Relaxed point defects in NiFe2P2O8 (P21/c)

Each is one defect in a periodic cell, named by the atoms that it adds and removes. Nearby atoms may have rearranged, and its site needn't be the most stable one. Unless it was free, the lattice is the bulk crystal's, which may come from another functional.

One O vacancy (Fe16Ni8O63P16, net moment 16 μB), relaxed in r2SCAN+U:
103
Lattice="6.0353 -9.4267 -0.0279 0 -18.8533 0 -18.0072 18.8533 -10.3217" pbc="T T T"
Ni -11.961 -9.418 -10.324
Ni -11.974 -4.717 -10.339
Ni -11.972 -0.004 -10.348
O -16.525 -1.441 -9.911
O -16.505 3.283 -9.925
O -16.538 7.982 -9.921
O -16.549 12.705 -9.918
P -13.416 11.405 -9.527
O -13.282 -5.905 -9.303
P -13.412 -2.707 -9.325
O -13.313 -1.183 -9.287
P -13.414 2.005 -9.33
O -13.312 3.529 -9.297
P -13.416 6.718 -9.34
O -13.315 8.242 -9.323
O -12.15 10.703 -8.752
O -12.143 -3.417 -8.698
O -12.149 1.29 -8.7
O -12.149 6.008 -8.708
O -14.576 10.891 -8.59
O -14.571 -3.223 -8.46
O -14.578 1.496 -8.467
O -14.574 6.213 -8.469
Fe -10.426 -7.19 -8.107
Fe -10.398 -2.464 -8.09
Fe -10.367 2.222 -8.115
Fe -10.398 6.951 -8.092
Fe -7.556 -0.047 -7.485
Fe -7.558 4.561 -7.465
Fe -7.565 -9.535 -7.428
Fe -7.564 -4.831 -7.44
O -9.429 -10.288 -7.043
O -9.422 -5.578 -7.044
O -9.419 -0.85 -7.047
O -9.429 3.842 -7.05
O -11.845 -5.784 -6.796
O -11.853 -1.06 -6.797
O -11.86 3.643 -6.798
O -11.864 8.367 -6.804
P -10.579 -5.067 -6.174
O -10.68 -3.543 -6.209
P -10.579 -0.347 -6.177
O -10.686 1.176 -6.214
P -10.588 4.355 -6.182
O -10.69 5.879 -6.217
P -10.593 9.075 -6.18
O -10.69 10.599 -6.216
O -7.474 -8.503 -5.559
O -7.463 -3.812 -5.577
O -7.458 0.922 -5.591
O -7.454 5.624 -5.598
Ni -5.982 -11.784 -5.182
Ni -5.984 -7.07 -5.173
Ni -5.993 -2.36 -5.185
Ni -5.982 2.357 -5.179
O -4.507 -15.06 -4.769
O -4.511 -10.343 -4.774
O -4.514 -5.634 -4.776
O -4.519 -0.917 -4.776
P -1.382 -18.501 -4.159
P -1.393 -13.798 -4.173
O -1.291 -10.601 -4.151
P -1.391 -9.077 -4.191
P -1.392 -4.363 -4.195
O -1.284 -20.024 -4.133
O -1.285 -15.322 -4.117
O -1.287 -5.887 -4.147
O -0.127 -13.077 -3.55
O -0.124 -8.365 -3.557
O -0.128 -3.647 -3.558
O -0.112 -17.786 -3.542
O -2.554 -13.286 -3.307
O -2.55 -8.567 -3.321
O -2.554 -3.852 -3.328
O -2.525 0.858 -3.255
Fe -4.416 -14.029 -2.921
Fe -4.407 -9.321 -2.921
Fe -4.412 -4.597 -2.933
Fe -4.417 0.104 -2.922
Fe -1.576 -11.668 -2.259
Fe -1.576 -6.957 -2.268
Fe -1.572 -2.253 -2.261
Fe -1.567 -16.388 -2.215
O 2.593 -20.349 -1.893
O 2.573 -15.651 -1.921
O 2.598 -10.927 -1.894
O 2.621 -6.224 -1.871
O 0.171 -10.718 -1.657
O 0.187 -6.01 -1.671
O 0.164 -20.138 -1.634
O 0.14 -15.464 -1.624
O 1.32 -17.677 -1.053
O 1.331 -12.962 -1.072
O 1.347 -8.248 -1.056
O 1.332 -3.527 -1.065
P 1.435 -20.858 -1.02
P 1.436 -16.153 -1.021
P 1.435 -11.439 -1.029
P 1.441 -6.724 -1.021
O 4.564 -22.124 -0.436
O 4.566 -17.412 -0.442
O 4.558 -12.716 -0.446
Ni -0.001 -4.716 -0.005
